Relaxed structures: F-43m AlSb(111)B on P63/mmc MoSe2(0001)

4 cells of AlSb(111)B on 7 of MoSe2(0001), with [10-1] along [5-4-10]; the film is strained by +0.4% and +0.4% in the plane and −0.2% along its normal. The learned potential PET-MAD placed the film on the substrate, for up to three pairs of terminations. DFT then relaxed up to 6 Å on each side of the interface, with the rest of the substrate held and the rest of the film rigid, and the same atoms of each slab alone.

The interface (28 Al, 28 Mo, 28 Sb and 56 Se atoms), relaxed in r2SCAN+rVV10:
140
Lattice="-1.655 8.5995 0 -6.6199 -5.733 0 0 0 64" pbc="T T F"
Se -6.615 -1.911 6.599
Se -3.305 -1.911 6.599
Se -4.96 0.955 6.599
Se -1.65 0.955 6.599
Se -6.615 3.822 6.599
Se -3.305 3.822 6.599
Se -1.65 6.688 6.599
Mo -6.617 -3.823 8.253
Mo -4.962 -0.956 8.253
Mo -1.652 -0.956 8.253
Mo -6.617 1.91 8.253
Mo -3.307 1.91 8.253
Mo -4.962 4.777 8.253
Mo -1.652 4.777 8.253
Se -6.617 -1.912 9.902
Se -3.307 -1.912 9.902
Se -4.962 0.954 9.902
Se -1.653 0.954 9.902
Se -6.617 3.821 9.902
Se -3.308 3.821 9.902
Se -1.653 6.687 9.902
Se -6.62 -3.822 13.187
Se -4.965 -0.955 13.187
Se -1.655 -0.956 13.187
Se -6.62 1.911 13.187
Se -3.31 1.911 13.187
Se -4.965 4.777 13.187
Se -1.655 4.777 13.187
Mo -6.62 -1.911 14.846
Mo -3.31 -1.911 14.846
Mo -4.965 0.956 14.846
Mo -1.655 0.955 14.846
Mo -6.62 3.822 14.846
Mo -3.31 3.822 14.846
Mo -1.655 6.689 14.846
Se -6.62 -3.822 16.506
Se -4.965 -0.955 16.506
Se -1.655 -0.956 16.506
Se -6.62 1.911 16.506
Se -3.31 1.911 16.506
Se -4.965 4.777 16.506
Se -1.655 4.777 16.506
Se -6.62 -1.911 19.75
Se -3.31 -1.911 19.75
Se -4.965 0.956 19.75
Se -1.655 0.955 19.75
Se -6.62 3.822 19.75
Se -3.31 3.822 19.75
Se -1.655 6.689 19.75
Mo -6.62 -3.822 21.409
Mo -4.965 -0.955 21.409
Mo -1.655 -0.956 21.409
Mo -6.62 1.911 21.409
Mo -3.31 1.911 21.409
Mo -4.965 4.777 21.409
Mo -1.655 4.777 21.409
Se -6.62 -1.911 23.069
Se -3.31 -1.911 23.069
Se -4.965 0.956 23.069
Se -1.655 0.955 23.069
Se -6.62 3.822 23.069
Se -3.31 3.822 23.069
Se -1.655 6.689 23.069
Se -6.619 -3.816 26.331
Se -4.961 -0.952 26.331
Se -1.652 -0.95 26.332
Se -6.618 1.922 26.331
Se -3.311 1.913 26.33
Se -4.958 4.782 26.33
Se -1.651 4.785 26.33
Mo -6.617 -1.906 27.988
Mo -3.304 -1.909 27.989
Mo -4.968 0.959 27.988
Mo -1.656 0.959 27.989
Mo -6.615 3.833 27.989
Mo -3.304 3.822 27.988
Mo -1.652 6.697 27.988
Se -6.623 -3.815 29.642
Se -4.96 -0.955 29.641
Se -6.618 1.925 29.643
Se -3.314 1.911 29.644
Se -4.954 4.78 29.645
Se -1.649 4.787 29.641
Se -1.652 -0.95 29.651
Sb -4.896 -3.868 32.967
Sb -5.758 0.584 32.969
Sb -2.555 3.331 32.966
Al -4.953 2.889 34.135
Al -4.854 -1.557 34.201
Al -0.571 2.156 34.207
Al -1.161 5.187 34.199
Sb -4.093 -1.41 36.752
Sb -0.828 1.417 36.755
Sb -4.954 2.885 36.786
Sb -1.666 5.777 36.751
Al -6.609 -1.892 37.622
Al -3.31 0.986 37.638
Al -7.42 2.41 37.639
Al -4.13 5.259 37.638
Sb -6.606 -1.879 40.307
Sb -3.296 0.987 40.307
Sb -7.433 2.42 40.307
Sb -4.123 5.287 40.307
Al -4.951 -3.79 41.186
Al -1.641 -0.923 41.186
Al -5.778 0.51 41.186
Al -2.468 3.376 41.186
Sb -4.951 -3.791 43.858
Sb -1.641 -0.924 43.858
Sb -5.778 0.509 43.858
Sb -2.468 3.376 43.858
Al -4.123 -1.401 44.737
Al -0.814 1.465 44.737
Al -4.951 2.898 44.737
Al -1.641 5.765 44.737
Sb -4.123 -1.402 47.408
Sb -0.814 1.465 47.408
Sb -4.951 2.898 47.408
Sb -1.641 5.764 47.408
Al -6.606 -1.879 48.287
Al -3.296 0.988 48.287
Al -7.433 2.421 48.287
Al -4.123 5.287 48.287
Sb -6.606 -1.879 50.959
Sb -3.296 0.987 50.959
Sb -7.433 2.42 50.959
Sb -4.123 5.287 50.959
Al -2.467 3.378 51.345
Al -4.961 -3.82 51.956
Al -1.611 -0.92 51.955
Al -5.798 0.531 51.953
Sb -2.47 3.369 53.873
Sb -4.975 -3.875 54.745
Sb -1.548 -0.911 54.742
Sb -5.843 0.581 54.742
Al -4.124 -1.397 54.884
Al -1.083 1.782 55.45
Al -4.531 2.976 55.461
Al -1.778 5.359 55.457
Sb -2.459 3.371 57.38

The strained slab of F-43m AlSb(111)B alone (28 Al and 28 Sb atoms), relaxed in r2SCAN+rVV10:
56
Lattice="-1.655 8.5995 0 -6.6199 -5.733 0 0 0 38.4" pbc="T T F"
Sb -4.901 -3.877 7.01
Sb -5.749 0.581 7.008
Sb -2.555 3.338 7.007
Al -4.783 -1.546 8.211
Al -0.595 2.087 8.216
Al -4.95 2.887 8.2
Al -1.205 5.24 8.211
Sb -4.085 -1.411 10.786
Sb -0.824 1.412 10.788
Sb -4.949 2.882 10.843
Sb -1.662 5.776 10.786
Al -6.603 -1.896 11.658
Al -3.305 0.984 11.683
Al -7.413 2.407 11.684
Al -4.125 5.255 11.682
Sb -6.597 -1.901 14.351
Sb -3.287 0.966 14.351
Sb -7.424 2.399 14.351
Sb -4.114 5.265 14.351
Al -4.942 -3.811 15.23
Al -1.632 -0.945 15.23
Al -5.769 0.488 15.23
Al -2.459 3.355 15.23
Sb -4.942 -3.812 17.901
Sb -1.632 -0.946 17.901
Sb -5.769 0.488 17.901
Sb -2.459 3.354 17.901
Al -4.114 -1.423 18.78
Al -0.804 1.444 18.78
Al -4.942 2.877 18.78
Al -1.632 5.744 18.78
Sb -4.114 -1.423 21.452
Sb -0.804 1.443 21.452
Sb -4.942 2.877 21.452
Sb -1.632 5.743 21.452
Al -6.597 -1.9 22.331
Al -3.287 0.966 22.331
Al -7.424 2.399 22.331
Al -4.114 5.266 22.331
Sb -6.597 -1.901 25.003
Sb -3.287 0.966 25.003
Sb -7.424 2.399 25.003
Sb -4.114 5.265 25.003
Al -2.458 3.357 25.388
Al -4.952 -3.842 25.999
Al -1.602 -0.941 25.999
Al -5.789 0.51 25.997
Sb -2.461 3.348 27.916
Sb -4.966 -3.896 28.788
Sb -1.539 -0.933 28.785
Sb -5.834 0.559 28.786
Al -4.115 -1.419 28.928
Al -1.073 1.76 29.493
Al -4.522 2.955 29.505
Al -1.769 5.338 29.5
Sb -2.45 3.349 31.423
